Relaxed crystal structures

Ba12Mn23BeP24 (I222), relaxed in r2SCANh:
{"group": "I222", "cell": {"a": 11.508, "b": 17.281, "c": 13.153}, "sites": [["Be", "2a", 0, 0, 0], ["Mn", "2b", 0.5, 0, 0], ["Mn", "2c", 0, 0, 0.5], ["Mn", "2d", 0, 0.5, 0], ["Mn", "4e", 0.2496, 0, 0], ["Mn", "4f", 0.2498, 0, 0.5], ["Mn", "4g", 0, 0.1664, 0], ["Mn", "4g", 0, 0.3331, 0], ["Mn", "4h", 0.5, 0.1663, 0], ["Mn", "4h", 0.5, 0.3326, 0], ["Mn", "8k", 0.2479, 0.165, 0.0018], ["Mn", "8k", 0.2499, 0.3328, 0.0004], ["P", "8k", 0.1183, 0.0788, 0.1026], ["P", "8k", 0.3746, 0.0835, 0.8939], ["P", "8k", 0.1254, 0.2495, 0.8941], ["P", "8k", 0.3741, 0.2489, 0.1065], ["P", "8k", 0.1249, 0.4166, 0.1063], ["P", "8k", 0.3749, 0.4161, 0.8938], ["Ba", "8k", 0.1244, 0.0832, 0.752], ["Ba", "8k", 0.1243, 0.2502, 0.2501], ["Ba", "8k", 0.1259, 0.4173, 0.75]]}

KBa11Mn23BP24 (Cm), relaxed in r2SCANh:
{"group": "Cm", "cell": {"a": 17.98, "b": 12.189, "c": 16.293, "beta": 133.03}, "sites": [["B", "2a", 0.9993, 0, 0.0001], ["K", "2a", 0.7493, 0, 0.6861], ["Mn", "2a", -0.0007, 0, 0.2448], ["Mn", "2a", 0.0032, 0, 0.5028], ["Mn", "2a", -0.0024, 0, 0.7528], ["Mn", "4b", 0.0005, 0.3293, 0.0008], ["Mn", "4b", -0.0019, 0.3341, 0.2486], ["Mn", "4b", 0.0015, 0.333, 0.5013], ["Mn", "4b", 0.001, 0.3341, 0.75], ["Mn", "4b", 0.0007, 0.1706, 0.1281], ["Mn", "4b", -0.0006, 0.1658, 0.3734], ["Mn", "4b", 0.001, 0.1661, 0.6264], ["Mn", "4b", -0.0015, 0.1703, 0.8716], ["Mn", "2a", 0.4985, 0, 0.1238], ["Mn", "2a", 0.4989, 0, 0.3742], ["Mn", "2a", 0.503, 0, 0.627], ["Mn", "2a", 0.499, 0, 0.8743], ["P", "2a", 0.0928, 0, 0.9634], ["P", "2a", 0.0943, 0, 0.178], ["P", "2a", 0.1075, 0, 0.7101], ["P", "2a", 0.1072, 0, 0.4519], ["P", "4b", 0.1067, 0.3341, 0.9557], ["P", "4b", 0.107, 0.335, 0.2061], ["P", "4b", 0.1084, 0.3313, 0.7072], ["P", "4b", 0.1045, 0.3323, 0.4521], ["P", "4b", 0.9066, 0.1441, 0.9305], ["P", "4b", 0.8933, 0.1686, 0.6685], ["P", "4b", 0.8948, 0.1656, 0.4211], ["P", "4b", 0.892, 0.1662, 0.1683], ["P", "2a", 0.3929, 0, 0.9193], ["P", "2a", 0.3938, 0, 0.6694], ["P", "2a", 0.3932, 0, 0.4205], ["P", "2a", 0.3897, 0, 0.1664], ["Ba", "2a", 0.7503, 0, 0.9317], ["Ba", "2a", 0.7497, 0, 0.4439], ["Ba", "2a", 0.7504, 0, 0.1885], ["Ba", "4b", 0.7492, 0.3261, 0.6852], ["Ba", "4b", 0.7489, 0.3308, 0.9382], ["Ba", "4b", 0.7521, 0.331, 0.4388], ["Ba", "4b", 0.7502, 0.3326, 0.1885]]}

KBa11Mn23BP24 (Cm), relaxed in HSEsol:
{"group": "Cm", "cell": {"a": 17.785, "b": 12.094, "c": 16.17, "beta": 133.21}, "sites": [["B", "2a", 0.9994, 0, 0.0003], ["K", "2a", 0.7493, 0, 0.6864], ["Mn", "2a", -0.0006, 0, 0.245], ["Mn", "2a", 0.0032, 0, 0.5029], ["Mn", "2a", -0.0024, 0, 0.7528], ["Mn", "4b", 0.0005, 0.3293, 0.0009], ["Mn", "4b", -0.002, 0.3341, 0.2486], ["Mn", "4b", 0.0015, 0.3329, 0.5013], ["Mn", "4b", 0.001, 0.3342, 0.75], ["Mn", "4b", 0.0007, 0.1707, 0.1283], ["Mn", "4b", -0.0008, 0.1657, 0.3734], ["Mn", "4b", 0.0009, 0.1661, 0.6265], ["Mn", "4b", -0.0015, 0.1704, 0.8716], ["Mn", "2a", 0.4983, 0, 0.1238], ["Mn", "2a", 0.4989, 0, 0.3743], ["Mn", "2a", 0.503, 0, 0.627], ["Mn", "2a", 0.4989, 0, 0.8743], ["P", "2a", 0.0942, 0, 0.9649], ["P", "2a", 0.0955, 0, 0.1787], ["P", "2a", 0.1095, 0, 0.7116], ["P", "2a", 0.109, 0, 0.4535], ["P", "4b", 0.1086, 0.3343, 0.9572], ["P", "4b", 0.1089, 0.3352, 0.2077], ["P", "4b", 0.1102, 0.3313, 0.7086], ["P", "4b", 0.1063, 0.3322, 0.4534], ["P", "4b", 0.9054, 0.1437, 0.9297], ["P", "4b", 0.8915, 0.1687, 0.667], ["P", "4b", 0.8929, 0.1655, 0.4197], ["P", "4b", 0.89, 0.1661, 0.1669], ["P", "2a", 0.391, 0, 0.918], ["P", "2a", 0.3918, 0, 0.6679], ["P", "2a", 0.3914, 0, 0.4192], ["P", "2a", 0.3877, 0, 0.165], ["Ba", "2a", 0.7504, 0, 0.9321], ["Ba", "2a", 0.7498, 0, 0.4435], ["Ba", "2a", 0.7504, 0, 0.1885], ["Ba", "4b", 0.7493, 0.3263, 0.6852], ["Ba", "4b", 0.7489, 0.3306, 0.9384], ["Ba", "4b", 0.752, 0.331, 0.4387], ["Ba", "4b", 0.7502, 0.3326, 0.1887]]}

Ba12Mn23BeP24 (I222), relaxed in HSEsol:
{"group": "I222", "cell": {"a": 11.404, "b": 17.128, "c": 12.989}, "sites": [["Be", "2a", 0, 0, 0], ["Mn", "2b", 0.5, 0, 0], ["Mn", "2c", 0, 0, 0.5], ["Mn", "2d", 0, 0.5, 0], ["Mn", "4e", 0.2497, 0, 0], ["Mn", "4f", 0.2499, 0, 0.5], ["Mn", "4g", 0, 0.1664, 0], ["Mn", "4g", 0, 0.3332, 0], ["Mn", "4h", 0.5, 0.1664, 0], ["Mn", "4h", 0.5, 0.3328, 0], ["Mn", "8k", 0.248, 0.1652, 0.0019], ["Mn", "8k", 0.2499, 0.3329, 0.0005], ["P", "8k", 0.1182, 0.0788, 0.1043], ["P", "8k", 0.3746, 0.0836, 0.8921], ["P", "8k", 0.1255, 0.2496, 0.8922], ["P", "8k", 0.3742, 0.2491, 0.1084], ["P", "8k", 0.1249, 0.4167, 0.1082], ["P", "8k", 0.3749, 0.4162, 0.8919], ["Ba", "8k", 0.1244, 0.0831, 0.7523], ["Ba", "8k", 0.1243, 0.2501, 0.25], ["Ba", "8k", 0.126, 0.4173, 0.7498]]}
